Relaxed point defects in MgAlGaTe2Se2 (C2)

Each is one defect in a periodic cell, named by the atoms that it adds and removes. Nearby atoms may have rearranged, and its site needn't be the most stable one. Unless it was free, the lattice is the bulk crystal's, which may come from another functional.

One interstitial Te atom (Al7Ga7Mg7Se14Te15, charge -2), loosely relaxed in r2SCAN+rVV10:
50
Lattice="0 -11.1482 0 8.7501 -5.5741 4.1502 -3.9725 0 12.4977" pbc="T T T"
Al -0.063 -5.292 0.251
Se -0.036 -6.767 2.129
Ga 2.25 -2.487 2.123
Se 0.173 -1.247 2.072
Te 2.208 -9.28 3.872
Te 6.581 -15.101 3.984
Al 0.246 -11.046 4.068
Mg 4.39 -11.014 4.106
Al 4.536 -5.6 4.084
Te 2.503 -4.012 4.223
Mg 0.079 -5.356 4.28
Te 6.598 -9.301 4.38
Se 0.751 -1.572 5.573
Se 4.415 -6.877 6.128
Ga 6.672 -13.702 6.218
Se 4.565 -12.45 6.243
Ga 2.321 -8.12 6.176
Se 0.295 -6.815 6.353
Te -1.833 -11.346 7.243
Mg 0.784 -11.936 7.966
Al 4.486 -10.991 8.162
Te 6.543 -9.355 8.229
Te 2.182 -3.893 8.167
Te 2.274 -9.613 8.32
Te -2.194 -8.372 8.311
Te 6.787 -15.103 8.412
Al 0.078 -5.565 8.411
Mg 4.458 -5.565 8.363
Te -2.013 -4.032 8.504
Se 4.483 -12.434 10.049
Se 3.838 -7.168 10.313
Ga 2.468 -13.73 10.382
Se 0.351 -12.557 10.51
Ga 6.203 -8.092 10.499
Se 0.334 -6.721 10.515
Ga -1.834 -7.842 10.696
Al 4.458 -5.749 12.176
Mg -3.9 -0.027 12.299
Al 0.392 -11.133 12.44
Te 2.607 -9.819 12.408
Te -1.919 -3.782 12.399
Mg 4.863 -11.678 12.58
Te -1.669 -9.557 12.638
Mg 0.432 -5.269 12.595
Te 2.783 -3.78 12.658
Se 4.607 -6.956 14.271
Se 0.398 -12.46 14.458
Ga 2.587 -8.259 14.487
Se 0.536 -6.926 14.585
Se 4.714 -12.354 15.111

One interstitial Te atom (Al7Ga7Mg7Se14Te15, charge -1, atomic moments summing to 0.6 μB), relaxed in r2SCAN+rVV10:
50
Lattice="0 -11.1482 0 8.7501 -5.5741 4.1502 -3.9725 0 12.4977" pbc="T T T"
Al -0.061 -5.311 0.197
Se 0.172 -1.263 2.048
Se -0.054 -6.763 2.097
Ga 2.254 -2.506 2.07
Te 2.215 -9.25 3.9
Te 6.548 -15.074 4.011
Al 0.271 -11.019 4
Mg 4.421 -10.958 4.111
Al 4.53 -5.589 4.095
Te 2.466 -4.022 4.194
Te 6.651 -9.267 4.34
Mg 0.05 -5.406 4.282
Se 0.831 -1.574 5.517
Se 4.368 -6.86 6.141
Ga 6.653 -13.685 6.24
Ga 2.271 -8.11 6.219
Se 4.562 -12.393 6.268
Se 0.184 -6.86 6.393
Te -1.394 -11.602 7.085
Mg 1.16 -12.058 8.004
Al 4.51 -10.958 8.205
Te 2.157 -3.852 8.195
Te 6.552 -9.323 8.266
Te -2.417 -8.761 8.264
Mg 4.497 -5.514 8.342
Te 6.822 -15.089 8.431
Te 2.325 -9.545 8.397
Al 0.078 -5.491 8.362
Te -2.132 -4.153 8.529
Se 4.429 -12.498 10.045
Se 0.208 -6.854 10.348
Ga 2.363 -13.732 10.479
Se 0.313 -12.467 10.517
Se 3.987 -6.875 10.488
Ga 6.126 -8.187 10.588
Ga -1.952 -7.968 10.627
Mg -3.904 -11.116 12.33
Al 4.68 -5.378 12.325
Te 2.605 -9.736 12.369
Te -1.911 -3.818 12.351
Mg 4.706 -11.754 12.538
Al 0.391 -11.075 12.466
Mg 0.32 -5.456 12.496
Te -1.677 -9.492 12.688
Te 2.539 -3.822 12.711
Se 4.737 -6.836 14.269
Se 0.369 -12.415 14.474
Ga 2.698 -8.172 14.457
Se 0.592 -6.933 14.599
Se 4.66 -12.408 15.056

One interstitial Mg atom (Al7Ga7Mg8Se14Te14, charge +2), loosely relaxed in r2SCAN+rVV10:
50
Lattice="0 -11.1482 0 8.7501 -5.5741 4.1502 -3.9725 0 12.4977" pbc="T T T"
Se 0.043 -6.894 1.882
Ga 2.226 -2.631 2.074
Se 4.45 -6.906 2.156
Se 0.184 -1.34 2.194
Te 2.173 -9.404 3.966
Al 0.144 -11.045 4.129
Mg 0.141 -5.561 4.126
Al 4.367 -5.571 4.132
Te 6.577 -15.239 4.201
Mg 4.412 -10.982 4.224
Al 8.74 -10.975 4.163
Te 6.691 -9.395 4.281
Te 2.401 -3.89 4.311
Se 4.433 -6.943 6.078
Se 0.187 -1.315 6.061
Ga 2.308 -8.126 6.227
Ga -1.904 -2.551 6.176
Ga 6.672 -13.619 6.297
Se 4.551 -12.462 6.325
Se 0.21 -6.9 6.333
Te 6.669 -9.47 8.114
Te -2.022 -9.444 8.099
Te 2.33 -3.908 8.092
Mg 0.244 -11.1 8.252
Al 4.566 -11.02 8.264
Mg 4.575 -5.558 8.266
Al 0.236 -5.479 8.261
Te 2.482 -9.461 8.448
Te -1.778 -3.834 8.442
Te 6.808 -15.043 8.455
Ga 2.455 -13.61 10.224
Se 4.584 -12.467 10.195
Se 0.224 -6.921 10.198
Ga -1.824 -8.201 10.338
Se 0.338 -12.456 10.493
Se 4.719 -6.939 10.453
Mg 4.745 -11 12.302
Te 2.464 -9.421 12.278
Te 2.553 -4.08 12.333
Te -1.871 -3.853 12.294
Al 0.394 -10.982 12.381
Mg 0.227 -5.659 12.427
Al 4.755 -5.559 12.396
Mg -3.811 -0.096 12.448
Te -1.714 -9.441 12.612
Se 0.34 -12.333 14.44
Se 4.696 -6.902 14.366
Mg 2.591 -13.603 14.518
Ga 2.589 -8.118 14.518
Se 4.842 -12.326 14.606

One interstitial Mg atom (Al7Ga7Mg8Se14Te14, charge +1, atomic moments summing to 0.5 μB), loosely relaxed in r2SCAN+rVV10:
50
Lattice="0 -11.1482 0 8.7501 -5.5741 4.1502 -3.9725 0 12.4977" pbc="T T T"
Se 0.032 -6.893 1.856
Ga 2.168 -2.607 2.086
Se 4.449 -6.901 2.152
Se 0.08 -1.315 2.204
Te 2.168 -9.415 3.968
Al 0.115 -11.034 4.129
Al 8.682 -10.975 4.133
Mg 0.144 -5.599 4.117
Al 4.349 -5.578 4.132
Te 6.571 -15.269 4.19
Mg 4.449 -10.971 4.187
Te 6.683 -9.331 4.32
Te 2.369 -3.931 4.332
Se 0.19 -1.332 6.042
Se 4.423 -6.943 6.093
Ga 2.302 -8.138 6.228
Ga -1.904 -2.56 6.17
Ga 6.675 -13.638 6.273
Se 4.562 -12.447 6.303
Se 0.215 -6.899 6.352
Te -1.979 -9.502 8.06
Te 6.673 -9.502 8.119
Te 2.352 -3.858 8.075
Mg 0.25 -11.154 8.264
Al 4.568 -11.045 8.268
Al 0.278 -5.46 8.269
Mg 4.576 -5.536 8.267
Te 2.481 -9.492 8.44
Te -1.769 -3.843 8.435
Te 6.799 -15.004 8.471
Se 4.579 -12.457 10.227
Se 0.336 -6.899 10.183
Ga 2.461 -13.633 10.262
Ga -1.782 -8.158 10.295
Se 4.72 -6.944 10.44
Se 0.354 -12.462 10.525
Te 2.467 -9.366 12.243
Mg 4.71 -10.988 12.346
Te -1.909 -3.891 12.295
Al 0.426 -10.965 12.398
Mg 0.217 -5.656 12.415
Al 4.78 -5.563 12.394
Te 2.572 -4.091 12.367
Mg -3.782 -11.231 12.453
Te -1.674 -9.449 12.597
Se 0.337 -12.335 14.441
Se 4.704 -6.895 14.37
Mg 2.565 -13.574 14.545
Ga 2.593 -8.116 14.518
Se 4.787 -12.336 14.601

One interstitial Ga atom (Al7Ga8Mg7Se14Te14, charge +3), loosely relaxed in r2SCAN+rVV10:
50
Lattice="0 -11.1482 0 8.7501 -5.5741 4.1502 -3.9725 0 12.4977" pbc="T T T"
Se -0.018 -6.94 1.915
Ga 2.211 -2.584 2.065
Se 4.368 -6.943 2.189
Se 0.082 -1.388 2.192
Te 2.111 -9.469 3.939
Te 6.456 -15.123 4.017
Mg 0.097 -5.472 4.017
Al 0.178 -11.18 4.14
Mg 4.395 -11.119 4.118
Al 8.707 -11.042 4.144
Mg 8.715 -5.598 4.146
Al 4.347 -5.536 4.129
Te 6.629 -9.472 4.31
Te 2.338 -3.894 4.321
Ga 6.583 -13.587 6.083
Se 4.298 -6.968 6.077
Se 0.099 -1.362 6.106
Ga 2.291 -8.308 6.213
Se 0.08 -6.863 6.328
Se 4.461 -12.476 6.374
Te 6.618 -9.399 8.133
Te 2.256 -3.921 8.129
Te 6.694 -15.228 8.238
Al 4.597 -11.004 8.25
Mg 0.387 -11.285 8.321
Mg 4.328 -5.729 8.313
Te -1.99 -9.664 8.409
Al 0.104 -5.437 8.395
Te 2.462 -9.474 8.526
Te -1.895 -3.815 8.541
Se 4.624 -12.451 10.309
Se 0.24 -6.916 10.262
Ga 2.394 -13.899 10.436
Ga 6.72 -13.785 10.396
Ga 6.739 -8.157 10.407
Ga -1.889 -8.016 10.545
Se 4.626 -6.938 10.535
Se 0.41 -12.53 10.559
Te 2.373 -9.477 12.328
Te -1.92 -3.911 12.341
Al 0.345 -11.107 12.514
Mg 0.31 -5.561 12.514
Al 4.513 -5.607 12.499
Mg 4.626 -11.035 12.603
Te -1.756 -9.541 12.626
Te 2.585 -3.897 12.721
Se 4.629 -6.959 14.447
Se 0.343 -12.515 14.451
Ga 2.502 -8.157 14.572
Se 4.72 -12.5 14.709

One interstitial Ga atom (Al7Ga8Mg7Se14Te14, charge +1), relaxed in r2SCAN+rVV10:
50
Lattice="0 -11.1482 0 8.7501 -5.5741 4.1502 -3.9725 0 12.4977" pbc="T T T"
Al 0.056 -5.411 0.032
Se 0.285 -6.817 1.978
Ga 2.269 -2.486 2.082
Se 4.457 -6.859 2.254
Se 0.138 -1.332 2.257
Te 6.622 -15.052 4.013
Mg 4.548 -11.059 4.133
Te 2.226 -9.513 4.074
Al 0.099 -11.044 4.176
Mg 0.09 -5.496 4.2
Al 4.531 -5.464 4.215
Te 6.737 -9.383 4.35
Te 2.403 -3.877 4.312
Se 4.455 -6.881 6.144
Ga 7.022 -13.731 6.216
Se -0.316 -1.226 6.17
Se 4.954 -12.446 6.312
Ga 2.349 -8.113 6.265
Ga 2.306 -12.932 6.382
Se 0.236 -6.892 6.364
Te 6.572 -9.451 8.197
Te -2.088 -9.397 8.198
Al 4.552 -11.089 8.302
Al 0.116 -5.512 8.314
Mg 4.633 -5.504 8.307
Te 2.276 -3.97 8.289
Mg 0.122 -11.042 8.381
Te 6.853 -14.978 8.475
Te 2.463 -9.516 8.456
Te -1.93 -3.903 8.514
Se 4.521 -12.492 10.252
Se 0.194 -6.898 10.273
Ga 6.422 -8.177 10.44
Ga -1.924 -8.108 10.449
Ga 2.397 -13.649 10.461
Se 0.304 -12.433 10.545
Se 4.411 -6.819 10.52
Te 2.414 -9.454 12.351
Te -1.845 -3.821 12.36
Mg 4.606 -11.17 12.507
Al 0.338 -11.025 12.502
Mg 0.341 -5.553 12.501
Al 4.587 -5.427 12.483
Mg -3.916 -0.051 12.479
Te -1.74 -9.468 12.665
Te 2.532 -3.826 12.688
Se 4.685 -6.893 14.382
Se 0.395 -12.431 14.458
Ga 2.583 -8.11 14.578
Se 4.744 -12.43 14.767

One interstitial Ga atom (Al7Ga8Mg7Se14Te14, charge +2, atomic moments summing to 0.6 μB), relaxed in r2SCAN+rVV10:
50
Lattice="0 -11.1482 0 8.7501 -5.5741 4.1502 -3.9725 0 12.4977" pbc="T T T"
Se -0.013 -6.938 1.936
Ga 2.216 -2.593 2.06
Se 4.364 -6.933 2.218
Se 0.098 -1.378 2.2
Te 6.487 -15.076 3.996
Te 2.167 -9.49 3.97
Mg 4.408 -11.17 4.118
Al 8.711 -11.078 4.14
Mg 8.717 -5.596 4.141
Mg 0.136 -5.499 4.062
Al 4.399 -5.507 4.144
Al 0.181 -11.158 4.155
Te 6.635 -9.511 4.309
Te 2.361 -3.889 4.319
Ga 6.608 -13.64 6.139
Se 4.476 -6.942 6.082
Se 0.098 -1.379 6.103
Ga 2.436 -8.239 6.208
Se 0.333 -6.857 6.329
Se 4.486 -12.5 6.378
Te 6.613 -9.478 8.162
Te 2.247 -3.912 8.169
Te 6.721 -15.226 8.287
Mg 0.358 -11.254 8.305
Al 4.536 -11.034 8.269
Mg 4.371 -5.679 8.316
Te -2.007 -9.685 8.377
Al 0.156 -5.476 8.36
Te 2.463 -9.465 8.491
Te -1.897 -3.898 8.496
Se 4.355 -12.411 10.304
Se 0.215 -6.94 10.252
Ga 2.271 -13.824 10.444
Ga 6.709 -13.555 10.418
Ga 6.734 -8.169 10.401
Se 0.242 -12.507 10.544
Ga -1.907 -8.078 10.503
Se 4.621 -6.953 10.524
Te 2.338 -9.464 12.341
Te -1.922 -3.94 12.345
Al 0.292 -11.085 12.495
Mg 0.301 -5.604 12.504
Al 4.515 -5.601 12.483
Mg 4.573 -11.057 12.569
Te -1.78 -9.495 12.663
Te 2.545 -3.923 12.688
Se 0.343 -12.517 14.416
Se 4.609 -6.965 14.438
Ga 2.484 -8.165 14.59
Se 4.72 -12.507 14.689

One interstitial Al atom (Al8Ga7Mg7Se14Te14, charge +3), loosely relaxed in r2SCAN+rVV10:
50
Lattice="0 -11.1482 0 8.7501 -5.5741 4.1502 -3.9725 0 12.4977" pbc="T T T"
Se 0.067 -6.872 1.892
Ga 2.211 -2.714 2.059
Se 4.449 -6.896 2.16
Se 0.233 -1.338 2.174
Te 2.2 -9.443 3.953
Al 0.169 -11.073 4.138
Al 4.345 -5.559 4.121
Mg 0.135 -5.516 4.143
Te 6.588 -15.186 4.16
Mg 4.449 -11.002 4.236
Al 8.678 -10.969 4.172
Te 6.675 -9.349 4.311
Te 2.412 -3.85 4.345
Se 4.46 -6.915 6.066
Se 0.165 -1.334 6.074
Ga 2.335 -8.116 6.193
Ga -1.943 -2.546 6.197
Ga 6.694 -13.565 6.324
Se 4.556 -12.467 6.341
Se 0.225 -6.907 6.309
Te -2.028 -9.431 8.063
Te 6.654 -9.443 8.12
Te 2.315 -3.929 8.136
Mg 0.257 -11.088 8.238
Al 0.21 -5.494 8.244
Al 4.562 -11.006 8.271
Mg 4.57 -5.558 8.265
Te 6.825 -15.077 8.411
Te 2.486 -9.434 8.428
Te -1.802 -3.856 8.451
Ga 2.445 -13.561 10.214
Se 4.588 -12.473 10.196
Se 0.169 -6.919 10.197
Ga -1.82 -8.276 10.333
Se 0.323 -12.441 10.496
Se 4.683 -6.917 10.468
Te -1.891 -3.88 12.249
Mg 4.705 -11 12.295
Te 2.474 -9.358 12.252
Mg -3.765 -11.237 12.437
Al 0.452 -10.962 12.366
Mg 0.194 -5.681 12.435
Al 4.782 -5.565 12.418
Te 2.558 -4.029 12.388
Te -1.683 -9.432 12.651
Se 0.493 -12.409 14.427
Se 4.707 -6.902 14.379
Al 2.579 -13.694 14.522
Ga 2.59 -8.113 14.525
Se 4.675 -12.404 14.605

One interstitial Al atom (Al8Ga7Mg7Se14Te14, charge +2, atomic moments summing to 0.5 μB), loosely relaxed in r2SCAN+rVV10:
50
Lattice="0 -11.1482 0 8.7501 -5.5741 4.1502 -3.9725 0 12.4977" pbc="T T T"
Se 0.035 -6.905 1.874
Ga 2.05 -2.627 2.046
Se 4.45 -6.902 2.136
Se 0.018 -1.297 2.163
Te 2.176 -9.446 3.955
Te 6.558 -15.181 4.105
Al 0.111 -11.047 4.124
Al 8.682 -11.032 4.121
Mg 0.115 -5.571 4.13
Al 4.328 -5.548 4.09
Mg 4.418 -11.046 4.167
Te 6.661 -9.414 4.275
Te 2.351 -3.885 4.293
Se 4.449 -6.909 6.049
Se 0.164 -1.339 6.043
Ga 2.334 -8.13 6.198
Ga -1.942 -2.552 6.202
Ga 6.666 -13.612 6.271
Se 4.547 -12.464 6.312
Se 0.235 -6.903 6.34
Te 6.648 -9.465 8.129
Te -1.957 -9.448 8.104
Te 2.351 -3.879 8.129
Mg 0.277 -11.135 8.239
Al 4.567 -11.037 8.265
Mg 4.574 -5.557 8.265
Al 0.273 -5.473 8.266
Te 6.794 -15.021 8.433
Te 2.497 -9.465 8.426
Te -1.78 -3.87 8.45
Se 4.597 -12.467 10.215
Se 0.389 -6.883 10.216
Ga 2.47 -13.597 10.273
Ga -1.658 -8.189 10.343
Se 0.348 -12.466 10.5
Se 4.696 -6.892 10.491
Te 2.489 -9.423 12.276
Te -1.939 -3.899 12.274
Mg -3.786 -11.189 12.43
Al 0.431 -11.005 12.393
Mg 4.733 -11.049 12.357
Mg 0.232 -5.605 12.439
Al 4.8 -5.524 12.449
Te 2.592 -3.975 12.481
Te -1.647 -9.448 12.624
Se 0.275 -12.454 14.407
Se 4.707 -6.903 14.388
Ga 2.591 -8.12 14.519
Al 2.57 -13.458 14.57
Se 4.868 -12.48 14.606

Se in place of one Mg atom (Al7Ga7Mg6Se15Te14, charge +2), relaxed in r2SCAN+rVV10:
49
Lattice="0 -11.1482 0 8.7501 -5.5741 4.1502 -3.9725 0 12.4977" pbc="T T T"
Al 0 -5.436 0.001
Se 0.097 -6.861 1.945
Se 4.412 -6.942 2.109
Ga 2.265 -2.581 2.089
Se 0.111 -1.402 2.379
Te 6.609 -15.109 4.002
Te 2.188 -9.468 4.036
Al 4.403 -5.637 4.115
Mg 4.452 -11.071 4.185
Mg 0.194 -5.529 4.198
Al 0.132 -11.049 4.284
Te 6.691 -9.401 4.312
Te 2.492 -3.867 4.347
Se 4.448 -6.944 6.097
Se 0.132 -1.371 6.168
Ga 6.774 -13.654 6.326
Se 4.631 -12.517 6.329
Ga 2.314 -8.133 6.265
Se 0.221 -6.9 6.38
Te -2 -9.462 8.18
Te 6.68 -9.482 8.171
Te 2.252 -3.918 8.194
Mg 0.251 -11.118 8.343
Al 4.59 -11.082 8.289
Al 0.17 -5.502 8.34
Mg 4.513 -5.543 8.28
Te 6.788 -15.063 8.486
Te 2.516 -9.5 8.462
Te -1.915 -3.915 8.487
Se 4.548 -12.496 10.239
Ga -1.965 -8.068 10.35
Se 0.182 -6.938 10.291
Ga 2.43 -13.686 10.386
Ga 6.758 -8.145 10.404
Se 0.296 -12.488 10.539
Se 4.642 -6.92 10.479
Te 2.339 -9.467 12.274
Al 4.634 -5.424 12.342
Te -1.899 -3.839 12.332
Mg 4.604 -11.151 12.436
Mg 0.349 -5.495 12.431
Al 0.343 -11.143 12.505
Te 2.584 -3.853 12.639
Te -1.837 -9.47 12.682
Se 4.672 -6.939 14.249
Se 0.376 -12.472 14.489
Ga 2.537 -8.187 14.525
Se 4.693 -12.445 14.715
Se 4.763 -5.593 16.6

Se in place of one Mg atom (Al7Ga7Mg6Se15Te14, charge -2), loosely relaxed in r2SCAN+rVV10:
49
Lattice="0 -11.1482 0 8.7501 -5.5741 4.1502 -3.9725 0 12.4977" pbc="T T T"
Se 0.023 -7.033 1.915
Ga 1.943 -2.599 2.097
Se -0.002 -1.252 2.2
Se 4.553 -6.816 2.299
Te 5.759 -13.965 3.124
Te 2.35 -9.63 4.092
Mg 0.141 -5.71 4.134
Al 4.649 -5.189 4.106
Mg 4.591 -11.436 4.199
Al 0.189 -11.154 4.182
Te 6.688 -9.568 4.264
Te 2.283 -3.985 4.282
Se 6.967 -15.712 4.791
Se 4.468 -6.813 6.04
Se 0.216 -1.402 6.149
Ga 2.462 -8.149 6.222
Ga -1.874 -2.635 6.246
Ga 6.724 -13.894 6.373
Se 0.3 -6.981 6.393
Se 4.636 -12.597 6.509
Te 2.417 -3.975 8.112
Te -1.956 -9.54 8.202
Te 6.711 -9.546 8.168
Mg 0.303 -11.138 8.29
Mg 4.694 -5.614 8.304
Al 0.322 -5.543 8.321
Al 4.633 -11.117 8.388
Te 2.567 -9.509 8.466
Te -1.753 -3.948 8.491
Te 6.904 -15.078 8.69
Ga 2.534 -13.756 10.309
Se 4.629 -12.504 10.333
Se 0.323 -6.93 10.274
Ga -1.759 -8.219 10.444
Se 0.436 -12.519 10.461
Se 4.78 -6.987 10.504
Al 0.321 -10.979 12.311
Te 2.485 -9.502 12.394
Te 2.66 -4.05 12.43
Te -1.91 -3.993 12.389
Mg 4.721 -11.133 12.516
Mg 0.355 -5.625 12.524
Al 4.748 -5.635 12.507
Te -1.794 -9.586 12.574
Se -0.032 -12.31 14.299
Se 4.7 -6.805 14.534
Se 4.904 -12.533 14.642
Ga 2.684 -8.062 14.591
Al 4.768 -11.169 16.617

Se in place of one Mg atom (Al7Ga7Mg6Se15Te14, charge -4), loosely relaxed in r2SCAN+rVV10:
49
Lattice="0 -11.1482 0 8.7501 -5.5741 4.1502 -3.9725 0 12.4977" pbc="T T T"
Se -0.147 -6.823 1.888
Ga 2.081 -2.472 2.061
Se 4.451 -6.735 2.245
Se 0.078 -1.183 2.193
Mg 4.471 -11.094 4.048
Te 6.628 -15.279 4.056
Al 8.489 -10.968 4.087
Mg 0.11 -5.652 4.138
Al 0.071 -11.124 4.189
Te 2.151 -9.496 4.206
Al 4.437 -5.416 4.256
Te 2.283 -3.934 4.266
Te 6.529 -9.246 4.353
Ga 6.614 -13.809 6.127
Se 0.088 -1.41 6.122
Se 4.348 -6.879 6.19
Se 4.545 -12.452 6.29
Ga 2.279 -8.171 6.403
Se 0.222 -6.87 6.411
Te -2.095 -9.677 7.951
Te 2.414 -3.77 8.082
Te 6.62 -9.57 8.158
Al 4.519 -11.141 8.309
Mg 4.563 -5.511 8.349
Al 0.37 -5.422 8.336
Mg 0.064 -11.261 8.396
Te 6.795 -14.995 8.459
Te 2.398 -9.637 8.538
Te -1.83 -3.958 8.455
Se 0.618 -6.824 10.149
Se 4.611 -12.459 10.316
Ga 2.536 -13.775 10.417
Ga 6.732 -8.199 10.363
Se 4.576 -7.09 10.372
Ga -2.031 -8.045 10.497
Se 0.465 -12.589 10.566
Se -2.154 -10.702 11.763
Te 2.284 -9.525 12.272
Mg 0.253 -5.662 12.359
Al 4.643 -5.68 12.353
Te -2.01 -3.959 12.372
Al 0.094 -11.035 12.499
Mg 4.545 -11.081 12.575
Te 2.595 -4.04 12.583
Te -1.284 -8.802 13.351
Se 4.586 -7.019 14.289
Se 0.299 -12.541 14.413
Ga 2.51 -8.141 14.467
Se 4.076 -12.297 14.732

Se in place of one Mg atom (Al7Ga7Mg6Se15Te14, charge +1, atomic moments summing to 0.6 μB), relaxed in r2SCAN+rVV10:
49
Lattice="0 -11.1482 0 8.7501 -5.5741 4.1502 -3.9725 0 12.4977" pbc="T T T"
Al 0.012 -5.46 0.013
Se 0.066 -6.889 1.954
Se 4.409 -6.934 2.141
Ga 2.196 -2.522 2.113
Se 0.107 -1.357 2.323
Te 6.411 -14.978 3.944
Te 2.203 -9.495 4.062
Al 4.39 -5.596 4.141
Al 0.153 -11.119 4.245
Mg 4.463 -11.109 4.181
Mg 0.167 -5.558 4.193
Te 6.696 -9.428 4.33
Te 2.426 -3.894 4.326
Se 4.462 -6.942 6.107
Se 0.126 -1.365 6.197
Ga 6.749 -13.71 6.304
Ga 2.335 -8.14 6.27
Ga -1.981 -2.578 6.254
Se 4.622 -12.517 6.355
Se 0.235 -6.907 6.396
Te -1.99 -9.457 8.243
Te 6.668 -9.492 8.176
Te 2.28 -3.899 8.182
Al 4.586 -11.089 8.309
Al 0.205 -5.49 8.343
Mg 4.545 -5.528 8.277
Mg 0.244 -11.119 8.358
Te 6.824 -15.08 8.488
Te 2.514 -9.502 8.476
Te -1.901 -3.924 8.488
Se 4.549 -12.512 10.252
Se 0.247 -6.907 10.29
Ga 2.422 -13.69 10.39
Ga -1.872 -8.09 10.455
Se 4.657 -6.915 10.469
Se 0.295 -12.49 10.55
Te 2.394 -9.518 12.295
Al 4.647 -5.425 12.333
Te -1.901 -3.855 12.373
Mg 4.644 -11.2 12.471
Al 0.329 -11.115 12.513
Mg 0.342 -5.504 12.456
Te 2.589 -3.863 12.637
Te -1.735 -9.426 12.741
Se 4.618 -6.964 14.235
Se 0.36 -12.481 14.477
Ga 2.482 -8.241 14.545
Se 4.758 -12.476 14.735
Se 4.666 -16.501 16.15

Se in place of one Mg atom (Al7Ga7Mg6Se15Te14, charge -1, atomic moments summing to 0.6 μB), relaxed in r2SCAN+rVV10:
49
Lattice="0 -11.1482 0 8.7501 -5.5741 4.1502 -3.9725 0 12.4977" pbc="T T T"
Se 0.065 -7.015 1.92
Ga 1.951 -2.587 2.124
Se 0.002 -1.255 2.21
Se 4.534 -6.913 2.293
Te 5.816 -14.123 2.926
Te 2.278 -9.569 4.075
Mg 0.199 -5.669 4.15
Al 4.619 -5.362 4.137
Al 0.177 -11.166 4.198
Mg 4.548 -11.249 4.16
Te 6.723 -9.539 4.279
Te 2.38 -3.94 4.339
Se 6.908 -15.716 4.742
Se 4.475 -6.878 6.091
Ga 2.428 -8.159 6.242
Se 0.207 -1.41 6.161
Ga -1.891 -2.64 6.257
Ga 6.773 -13.876 6.362
Se 4.677 -12.604 6.378
Se 0.296 -6.953 6.402
Te 6.729 -9.551 8.168
Te -1.959 -9.52 8.19
Te 2.41 -3.966 8.165
Mg 0.29 -11.141 8.303
Al 4.652 -11.137 8.304
Mg 4.676 -5.616 8.332
Al 0.303 -5.53 8.342
Te 2.581 -9.544 8.456
Te -1.768 -3.933 8.514
Te 6.89 -15.081 8.651
Ga 2.513 -13.685 10.322
Se 4.633 -12.508 10.281
Se 0.322 -6.944 10.277
Ga -1.764 -8.222 10.443
Se 0.406 -12.501 10.498
Se 4.765 -6.98 10.533
Al 0.319 -10.947 12.338
Te 2.496 -9.503 12.382
Te 2.626 -4.075 12.427
Te -1.893 -3.974 12.414
Mg 4.733 -11.137 12.481
Mg 0.302 -5.681 12.546
Al -3.963 -5.58 12.472
Al 4.781 -5.634 12.544
Te -1.817 -9.59 12.575
Se -0.013 -12.295 14.344
Se 4.903 -12.512 14.642
Ga 2.71 -8.084 14.581
Se 4.684 -6.764 14.584

Se in place of one Mg atom (Al7Ga7Mg6Se15Te14, charge -3, atomic moments summing to 0.6 μB), loosely relaxed in r2SCAN+rVV10:
49
Lattice="0 -11.1482 0 8.7501 -5.5741 4.1502 -3.9725 0 12.4977" pbc="T T T"
Se -0.139 -6.818 1.954
Ga 2.054 -2.462 2.101
Se 4.448 -6.764 2.201
Se 0.014 -1.243 2.245
Te 6.637 -15.21 4.061
Mg 4.415 -11.151 4.094
Al 8.635 -11.043 4.108
Te 2.146 -9.506 4.142
Al 0.053 -11.118 4.191
Te 6.582 -9.421 4.241
Mg 0.09 -5.552 4.163
Al 4.465 -5.404 4.199
Te 2.314 -3.914 4.286
Se 4.406 -6.902 6.107
Ga 6.595 -13.775 6.161
Se 0.059 -1.347 6.164
Se 4.515 -12.45 6.346
Ga 2.305 -8.136 6.319
Se 0.216 -6.872 6.381
Te -2.096 -9.538 8.1
Te 2.381 -3.848 8.1
Te 6.592 -9.489 8.152
Al 4.503 -11.073 8.317
Mg 4.578 -5.539 8.28
Al 0.282 -5.421 8.302
Mg 0.106 -11.164 8.382
Te -1.868 -3.921 8.444
Te 6.779 -15.003 8.477
Te 2.403 -9.518 8.52
Se 0.327 -6.789 10.2
Se 4.601 -12.462 10.27
Ga 2.515 -13.745 10.374
Ga 6.703 -8.146 10.378
Se 4.576 -6.975 10.411
Se 0.426 -12.58 10.503
Ga -1.857 -8.238 10.558
Se -2.292 -10.934 11.878
Te 2.282 -9.656 12.298
Al 4.62 -5.601 12.403
Mg 0.284 -5.527 12.408
Te -1.991 -3.895 12.396
Al 0.028 -11.115 12.472
Mg 4.607 -11.145 12.528
Te 2.593 -3.939 12.596
Te -1.404 -8.855 13.235
Se 4.573 -7.043 14.261
Se 0.267 -12.532 14.427
Ga 2.5 -8.174 14.425
Se 4.662 -12.465 14.716

Se in place of one Ga atom (Al7Ga6Mg7Se15Te14, charge +3), relaxed in r2SCAN+rVV10:
49
Lattice="0 -11.1482 0 8.7501 -5.5741 4.1502 -3.9725 0 12.4977" pbc="T T T"
Se -0.053 -7.001 1.852
Ga 2.066 -2.468 2.092
Se -0.023 -1.169 2.225
Se 4.401 -6.982 2.254
Te 6.451 -14.881 3.551
Te 2.185 -9.408 3.994
Mg 4.389 -11.113 4.105
Al 4.399 -5.435 4.071
Mg 0.15 -5.596 4.182
Al 0.118 -11.003 4.272
Te 6.656 -9.512 4.342
Te 2.33 -3.855 4.312
Se 4.57 -6.762 6.097
Se 0.192 -1.418 6.074
Se 6.601 -13.804 6.223
Ga 2.474 -8.043 6.216
Ga -1.937 -2.595 6.237
Se 4.544 -12.509 6.448
Se 0.345 -6.869 6.41
Te -1.969 -9.67 8.017
Te 6.668 -9.526 8.16
Mg 0.33 -11.324 8.318
Al 0.276 -5.419 8.318
Te 2.524 -9.594 8.351
Mg 4.606 -5.527 8.405
Te 2.385 -3.85 8.395
Al 4.632 -11.099 8.478
Te -1.764 -3.813 8.519
Te 6.808 -14.904 8.996
Ga -1.867 -8.027 10.191
Se 0.272 -6.937 10.171
Se 4.566 -12.458 10.449
Se 4.643 -7.032 10.499
Ga 2.431 -13.616 10.61
Se 0.3 -12.493 10.63
Te 2.346 -9.378 12.328
Te -1.807 -9.411 12.408
Al 0.295 -10.982 12.493
Mg 4.662 -10.888 12.481
Mg 0.268 -5.765 12.489
Al 4.652 -5.672 12.478
Te -1.939 -4.034 12.463
Te 2.547 -4.078 12.789
Se 0.222 -12.434 14.4
Se 4.74 -12.468 14.511
Se 4.711 -6.993 14.485
Ga 2.559 -8.16 14.603
Al 4.692 -11.112 16.495
Mg 4.706 -16.64 16.582
